Relaxed structures from a DFT study of Ga on P's site at the perfect screw dislocation in InP (F-43m)

They can include metastable forms and reference structures, such as a clean host or a free molecule. Learned potentials proposed many of the starting structures, and made any amorphous part.

The defect in the dipole's cell (GaIn288P287, charge -1, net moment 1 μB), relaxed in r2SCAN:
576
Lattice="22.1075 -20.4519 2.0873 21.4886 20.4519 -2.0897 0 0 16.707" pbc="T T T"
In 31.32 10.641 -1.018
P 14.402 9.717 -0.796
P 28.897 9.841 -0.794
In 14.396 7.164 -0.704
P 26.498 6.422 -0.603
P 21.65 9.805 -0.568
In 16.805 10.595 -0.636
In 24.06 10.676 -0.611
P 16.803 13.151 -0.605
In 26.46 14.109 -0.636
P 19.254 6.376 -0.543
In 21.662 7.247 -0.522
P 24.05 13.235 -0.538
In 19.206 14.025 -0.507
In 19.285 3.824 -0.385
P 19.187 16.578 -0.343
In 21.583 17.462 -0.321
In 42.38 0.42 0.03
P 21.504 20.008 -0.021
In 6.024 0.499 0.107
In 31.262 0.538 0.294
P 26.752 -3.8 0.4
In 14.696 -3.075 0.409
P 5.92 3.038 0.415
In 29.17 -2.923 0.484
In 37.411 3.747 0.46
P 12.345 -4.047 0.737
P 35.018 2.826 0.657
In 8.329 3.85 0.677
P 31.633 -7.215 0.849
In 12.283 -6.566 0.821
P 8.332 6.415 0.78
In 32.555 7.232 0.93
P 10.752 9.775 1.014
P 32.55 9.797 1.037
In 10.75 7.212 1.128
P 9.836 -7.249 1.187
In 34.038 -6.387 1.245
In 30.139 3.962 1.331
P 30.116 6.499 1.258
In 13.178 10.578 1.254
In 27.693 10.7 1.324
P 34.006 -3.81 1.354
P 13.234 2.888 1.376
P 15.621 6.334 1.42
P 27.695 13.264 1.415
P 11.152 -0.614 1.519
In 18.029 7.203 1.53
In 25.287 7.277 1.488
P 18.021 9.761 1.468
P 25.28 9.838 1.465
In 20.428 10.632 1.523
In 15.585 13.997 1.475
P 4.942 -3.784 1.645
In 36.434 -3.038 1.646
In 7.34 -2.877 1.565
P 27.75 3.015 1.635
In 15.632 3.777 1.582
P 22.877 6.405 1.573
P 20.417 13.188 1.58
In 22.822 14.062 1.571
P 20.497 2.967 1.735
In 22.9 3.848 1.726
P 22.791 16.615 1.749
P 36.279 -0.491 1.998
In 13.461 0.381 2.001
In 27.705 0.449 1.978
P 18.199 -0.466 2.107
P 25.329 -0.418 2.061
In 20.591 0.422 2.052
In 38.704 0.383 2.099
In 2.389 0.457 2.085
P 7.24 -0.355 2.171
P 20.816 -17.483 2.411
In 23.213 -16.597 2.416
P 23.098 -3.837 2.383
In 18.278 -3.015 2.38
In 25.503 -2.953 2.436
P 15.88 -3.893 2.524
P 38.656 2.924 2.513
In 4.721 3.878 2.522
P 23.187 -14.042 2.566
In 18.33 -13.261 2.609
In 25.593 -13.172 2.643
In 20.736 -9.825 2.613
P 20.726 -7.266 2.556
In 23.133 -6.39 2.562
P 15.922 -14.136 2.719
P 18.328 -10.699 2.67
P 25.593 -10.612 2.669
P 28.006 -7.176 2.715
In 15.891 -6.448 2.666
P 30.462 -3.749 2.693
In 11.036 -3.02 2.697
In 28.001 -9.734 2.809
P 9.556 3.123 2.836
In 33.79 3.774 2.841
In 13.484 -9.856 2.891
P 13.487 -7.3 2.925
In 30.43 -6.321 2.895
P 33.783 6.346 2.963
In 9.487 0.588 3.088
In 31.264 0.61 3.181
In 31.329 10.672 3.162
P 35.292 -7.323 3.31
In 8.625 -6.332 3.319
P 11.988 6.342 3.268
P 31.352 3.149 3.413
In 11.992 3.773 3.39
In 28.903 7.301 3.385
P 14.388 9.752 3.389
P 28.905 9.86 3.394
P 8.662 -3.757 3.516
In 32.841 -3.019 3.521
In 14.399 7.192 3.477
In 16.8 10.604 3.544
In 26.458 14.098 3.534
P 19.246 6.357 3.636
P 26.496 6.438 3.574
P 21.647 9.794 3.609
In 24.057 10.666 3.567
P 16.791 13.161 3.579
P 24.05 13.224 3.637
P 37.685 -3.902 3.708
P 16.856 2.918 3.719
In 26.522 3.879 3.702
In 21.654 7.236 3.654
In 19.198 14.032 3.674
In 3.702 -2.95 3.78
In 40.08 -3.02 3.844
P 24.117 3.006 3.829
In 19.266 3.8 3.797
P 19.167 16.586 3.844
In 21.566 17.469 3.864
P 40.009 -0.47 4.121
P 29.017 -0.352 4.069
In 16.896 0.382 4.133
In 24.173 0.459 4.134
P 14.457 -0.488 4.247
P 3.541 -0.416 4.163
P 21.797 -0.443 4.154
In 35.259 0.378 4.226
In 42.395 0.418 4.168
In 5.911 0.456 4.247
P 21.473 20.016 4.166
In 21.887 -2.99 4.449
P 24.431 -17.449 4.484
In 19.573 -16.651 4.521
P 19.49 -3.875 4.476
In 19.516 -6.429 4.641
P 26.738 -3.783 4.572
In 14.632 -3.033 4.586
In 29.141 -2.875 4.65
P 5.947 3.017 4.594
P 19.554 -14.091 4.682
P 26.805 -14.019 4.738
In 21.961 -13.212 4.66
P 21.956 -10.653 4.704
In 24.366 -9.779 4.743
P 17.113 -7.303 4.738
P 24.358 -7.22 4.67
P 32.947 -0.614 4.705
In 37.429 3.773 4.655
In 14.711 -13.283 4.842
In 17.118 -9.859 4.772
In 26.77 -6.341 4.768
In 29.213 -13.168 4.923
P 14.713 -10.727 4.933
P 29.211 -10.614 4.914
P 12.191 -3.776 4.888
P 35.032 2.889 4.855
In 8.329 3.963 4.898
P 31.637 -7.25 5.028
In 12.228 -6.37 4.991
P 8.319 6.494 4.97
In 31.633 -9.806 5.147
In 32.544 7.214 5.097
P 10.755 9.784 5.191
P 32.545 9.782 5.205
In 10.758 7.225 5.302
P 9.83 -7.212 5.37
In 34.085 -6.564 5.404
P 30.119 6.442 5.446
P 34.142 -4.048 5.485
In 30.116 3.879 5.549
In 13.175 10.592 5.467
In 27.679 10.705 5.502
P 13.216 2.826 5.589
P 15.613 6.312 5.593
P 18.02 9.754 5.641
P 25.273 9.831 5.645
P 27.675 13.26 5.598
In 7.364 -2.922 5.716
In 18.022 7.194 5.706
In 25.28 7.271 5.67
In 20.429 10.63 5.698
In 15.576 13.995 5.67
In 22.83 14.067 5.744
P 4.952 -3.8 5.815
In 36.494 -3.079 5.819
P 27.712 3.04 5.81
In 15.618 3.748 5.769
P 22.872 6.405 5.751
P 20.423 13.189 5.751
P 20.5 2.965 5.909
In 22.902 3.85 5.902
P 22.806 16.623 5.916
In 9.463 0.552 6.04
In 27.79 0.496 6.118
P 18.193 -0.481 6.205
P 36.567 -0.538 6.181
P 25.392 -0.398 6.234
In 20.576 0.417 6.196
P 7.124 -0.415 6.3
In 38.898 0.395 6.276
In 2.375 0.454 6.296
In 13.356 0.345 6.434
In 18.265 -3.025 6.539
P 20.807 -17.489 6.581
In 23.205 -16.607 6.585
P 23.098 -3.831 6.566
In 25.498 -2.938 6.613
P 23.184 -14.051 6.739
P 20.727 -7.262 6.739
In 23.134 -6.386 6.741
P 15.869 -3.91 6.656
P 38.685 2.923 6.688
In 4.715 3.874 6.672
In 18.334 -13.252 6.789
In 25.59 -13.177 6.82
P 25.583 -10.621 6.843
In 20.737 -9.82 6.793
In 15.887 -6.465 6.824
P 30.407 -3.8 6.829
P 15.927 -14.118 6.91
P 18.329 -10.692 6.854
P 27.986 -7.208 6.884
In 13.478 -9.866 7.025
In 27.996 -9.765 6.981
P 13.474 -7.307 7.019
P 32.962 -0.625 6.965
P 9.545 2.986 6.967
In 33.742 3.772 7.041
In 30.404 -6.357 7.06
In 11.04 -3.127 7.13
P 33.765 6.345 7.141
In 31.32 10.646 7.336
P 11.973 6.339 7.441
In 8.603 -6.35 7.512
In 32.839 -3.143 7.456
In 11.943 3.775 7.542
In 28.892 7.306 7.54
P 35.275 -7.309 7.559
P 11.152 -0.612 7.611
P 31.334 3.003 7.594
P 14.4 9.72 7.562
P 28.894 9.857 7.564
P 8.612 -3.791 7.732
In 14.395 7.166 7.651
In 16.805 10.595 7.721
In 24.06 10.676 7.746
In 26.46 14.109 7.72
P 19.255 6.375 7.814
P 26.492 6.43 7.754
In 21.663 7.247 7.835
P 21.651 9.804 7.789
P 16.802 13.149 7.756
P 24.051 13.235 7.818
In 19.205 14.025 7.848
P 37.658 -3.907 7.935
In 3.718 -2.938 7.949
P 16.89 2.932 7.901
In 26.516 3.871 7.911
In 40.055 -3.025 8.042
P 24.11 3.002 8.01
In 19.287 3.823 7.973
P 19.184 16.577 8.014
In 21.58 17.462 8.033
In 35.167 0.334 8.162
P 3.626 -0.399 8.341
P 21.766 -0.436 8.325
P 28.893 -0.437 8.255
In 17.103 0.405 8.307
In 24.162 0.452 8.287
P 21.501 20.008 8.333
P 14.771 -0.533 8.399
P 40.006 -0.482 8.372
In 42.382 0.414 8.379
In 6.025 0.498 8.461
In 31.231 0.551 8.455
In 21.874 -2.983 8.625
P 24.421 -17.449 8.661
In 19.59 -16.638 8.701
P 19.472 -3.867 8.65
P 26.713 -3.814 8.739
In 21.966 -13.214 8.834
P 24.348 -7.233 8.847
In 19.504 -6.423 8.818
In 14.698 -3.074 8.764
In 29.125 -2.954 8.832
P 5.921 3.037 8.769
In 37.405 3.743 8.817
P 19.561 -14.085 8.858
P 26.806 -14.022 8.914
P 21.955 -10.658 8.88
In 24.363 -9.788 8.921
P 17.095 -7.292 8.917
In 26.758 -6.366 8.942
In 14.693 -13.265 9.024
In 17.103 -9.854 8.952
P 35.006 2.826 9.001
In 8.329 3.849 9.031
In 29.209 -13.15 9.131
P 14.686 -10.697 9.11
P 29.212 -10.599 9.103
P 12.346 -4.046 9.091
P 8.332 6.415 9.134
P 31.629 -7.234 9.199
In 12.283 -6.564 9.174
In 31.642 -9.794 9.326
In 32.556 7.231 9.28
P 10.752 9.776 9.369
P 32.55 9.796 9.387
P 9.836 -7.246 9.54
In 10.75 7.214 9.483
In 34.023 -6.372 9.587
P 30.117 6.499 9.607
In 13.173 10.597 9.606
P 33.963 -3.797 9.696
P 13.234 2.89 9.732
In 30.139 3.963 9.684
In 27.693 10.702 9.687
P 15.62 6.336 9.775
In 25.287 7.28 9.849
P 18.02 9.761 9.824
P 25.28 9.839 9.822
P 27.695 13.266 9.773
In 15.574 14.016 9.825
In 7.34 -2.876 9.92
P 11.152 -0.613 9.873
In 15.632 3.779 9.936
P 22.879 6.405 9.93
In 18.029 7.204 9.885
In 20.428 10.634 9.878
P 20.416 13.19 9.935
In 22.821 14.064 9.926
P 4.943 -3.784 10.001
In 36.399 -3.019 10.002
P 27.752 3.013 9.983
P 20.5 2.966 10.092
In 22.902 3.848 10.087
P 22.79 16.617 10.103
P 36.276 -0.476 10.338
In 27.722 0.447 10.329
P 25.34 -0.42 10.412
In 13.46 0.382 10.355
In 20.595 0.421 10.415
In 38.696 0.382 10.442
In 2.386 0.456 10.439
P 18.202 -0.467 10.464
P 7.24 -0.355 10.527
P 23.094 -3.839 10.737
In 18.281 -3.016 10.736
P 20.81 -17.489 10.763
In 23.207 -16.604 10.768
In 25.499 -2.957 10.793
P 23.179 -14.05 10.918
P 20.722 -7.269 10.91
In 23.129 -6.392 10.916
P 15.882 -3.893 10.878
P 38.653 2.926 10.868
In 4.721 3.877 10.876
In 18.326 -13.264 10.964
In 25.585 -13.185 10.996
P 18.324 -10.702 11.024
P 25.577 -10.629 11.021
In 20.732 -9.827 10.967
In 15.892 -6.449 11.019
P 30.376 -3.83 10.991
P 15.916 -14.139 11.072
P 27.973 -7.212 11.065
In 11.036 -3.019 11.051
In 13.485 -9.857 11.243
In 27.984 -9.761 11.163
In 30.393 -6.371 11.238
P 9.556 3.124 11.191
In 33.791 3.776 11.214
P 13.488 -7.301 11.277
In 31.335 0.552 11.347
P 33.785 6.351 11.312
In 9.487 0.589 11.442
In 31.331 10.667 11.515
P 11.987 6.347 11.623
P 35.28 -7.303 11.658
In 8.626 -6.331 11.675
P 31.361 3.098 11.731
In 11.991 3.777 11.744
In 28.914 7.284 11.747
P 14.384 9.761 11.739
In 32.701 -2.936 11.803
In 14.397 7.2 11.829
P 28.909 9.847 11.751
P 8.663 -3.756 11.871
P 26.503 6.433 11.929
In 16.797 10.613 11.895
In 24.056 10.667 11.923
P 16.786 13.17 11.928
In 26.457 14.099 11.89
P 19.246 6.357 11.99
In 21.653 7.237 12.01
P 21.647 9.794 11.964
P 24.05 13.225 11.992
In 19.193 14.039 12.026
P 37.668 -3.885 12.058
In 3.7 -2.95 12.135
P 16.857 2.918 12.072
In 26.535 3.873 12.059
In 40.064 -3.012 12.194
P 24.128 3.002 12.185
In 19.266 3.8 12.152
P 19.163 16.593 12.192
In 21.563 17.473 12.215
P 29.069 -0.359 12.394
P 39.999 -0.464 12.473
P 3.538 -0.415 12.518
P 21.814 -0.441 12.512
In 16.896 0.381 12.488
In 42.386 0.419 12.521
In 24.197 0.454 12.494
P 21.466 20.02 12.52
P 14.457 -0.488 12.601
In 35.181 0.441 12.564
In 5.909 0.457 12.602
P 24.429 -17.451 12.837
P 19.496 -3.872 12.832
In 21.896 -2.988 12.809
In 19.569 -16.651 12.873
P 26.738 -3.787 12.926
In 14.632 -3.034 12.94
P 5.947 3.019 12.949
P 19.555 -14.09 13.036
In 21.96 -13.212 13.013
P 24.354 -7.221 13.024
In 19.519 -6.426 12.996
In 29.149 -2.887 12.975
In 37.453 3.812 13.015
P 26.806 -14.021 13.091
P 21.954 -10.653 13.058
In 17.119 -9.856 13.126
In 24.364 -9.78 13.097
P 17.115 -7.3 13.091
In 26.766 -6.344 13.121
Ga 32.911 -0.634 13.14
In 14.713 -13.28 13.199
P 12.192 -3.777 13.241
P 35.068 2.96 13.228
In 29.214 -13.168 13.277
P 14.714 -10.723 13.286
P 29.213 -10.615 13.267
In 12.229 -6.372 13.344
In 8.329 3.965 13.253
P 8.319 6.497 13.326
P 31.641 -7.241 13.376
In 31.634 -9.795 13.501
In 32.549 7.207 13.453
P 10.755 9.793 13.547
P 32.546 9.777 13.559
P 9.832 -7.216 13.723
In 10.757 7.233 13.657
In 34.088 -6.511 13.755
P 34.124 -3.998 13.802
P 30.136 6.395 13.796
In 13.175 10.602 13.819
P 13.216 2.827 13.942
In 30.154 3.815 13.905
P 15.611 6.314 13.943
In 27.683 10.699 13.855
In 25.284 7.267 14.024
P 18.018 9.757 13.99
P 25.275 9.828 13.998
In 20.427 10.633 14.049
P 27.676 13.255 13.951
In 15.574 14.008 14.019
In 7.364 -2.922 14.07
In 15.616 3.749 14.121
P 22.874 6.404 14.103
In 18.02 7.197 14.057
P 20.421 13.192 14.101
In 22.828 14.069 14.096
P 4.952 -3.799 14.169
In 36.468 -3.038 14.166
P 27.731 3.028 14.162
P 20.503 2.966 14.262
In 22.907 3.849 14.253
P 22.805 16.625 14.267
In 9.462 0.552 14.393
P 36.551 -0.495 14.521
In 20.581 0.417 14.548
In 27.85 0.485 14.46
P 18.197 -0.48 14.557
P 25.435 -0.396 14.591
In 38.882 0.397 14.634
P 7.123 -0.415 14.653
In 2.37 0.457 14.65
In 13.354 0.345 14.787
P 20.807 -17.486 14.933
In 23.204 -16.605 14.937
P 23.116 -3.824 14.926
In 18.266 -3.024 14.893
P 15.87 -3.909 15.009
In 25.521 -2.935 14.976
P 38.696 2.933 15.044
In 4.716 3.878 15.026
P 23.186 -14.049 15.092
In 18.35 -13.23 15.144
In 20.746 -9.809 15.149
P 20.734 -7.252 15.095
In 23.143 -6.379 15.098
In 25.592 -13.175 15.173
P 18.339 -10.674 15.209
P 25.585 -10.619 15.196
P 27.99 -7.204 15.236
In 15.887 -6.464 15.178
P 30.418 -3.793 15.178
P 15.946 -14.083 15.266
In 27.998 -9.76 15.332
P 9.545 2.986 15.32
In 13.479 -9.866 15.38
P 13.475 -7.307 15.373
In 30.408 -6.346 15.405
In 33.755 3.779 15.405
In 11.04 -3.129 15.483
P 32.953 -0.619 15.529
P 33.769 6.353 15.504
In 32.855 -3.132 15.822
P 11.973 6.339 15.793
P 35.275 -7.299 15.909
In 8.604 -6.353 15.865
In 11.943 3.775 15.895
In 28.903 7.285 15.882
P 11.151 -0.613 15.964
P 31.357 2.969 15.986
P 8.612 -3.794 16.084
P 37.665 -3.891 16.268
In 3.717 -2.936 16.301
P 16.888 2.933 16.252
In 26.525 3.862 16.259
In 40.059 -3.017 16.393
P 24.114 3.001 16.36
In 35.151 0.323 16.534
P 28.924 -0.415 16.64
In 24.175 0.451 16.631
P 40.002 -0.474 16.732
P 3.625 -0.397 16.693
P 21.775 -0.434 16.675
In 17.101 0.405 16.657
P 14.77 -0.534 16.751
P 24.421 -17.446 17.014
P 19.475 -3.863 17.004
In 21.878 -2.981 16.978
In 19.596 -16.631 17.056
P 19.57 -14.077 17.212
In 21.973 -13.206 17.189
P 21.964 -10.65 17.234
P 24.363 -7.223 17.202
In 19.506 -6.419 17.172
P 26.808 -14.016 17.268
In 17.105 -9.848 17.307
In 24.372 -9.779 17.275
P 17.097 -7.288 17.272
In 26.774 -6.352 17.297
In 14.697 -13.257 17.38
In 29.21 -13.143 17.486
P 14.689 -10.69 17.466
P 29.216 -10.59 17.457
In 31.643 -9.78 17.683
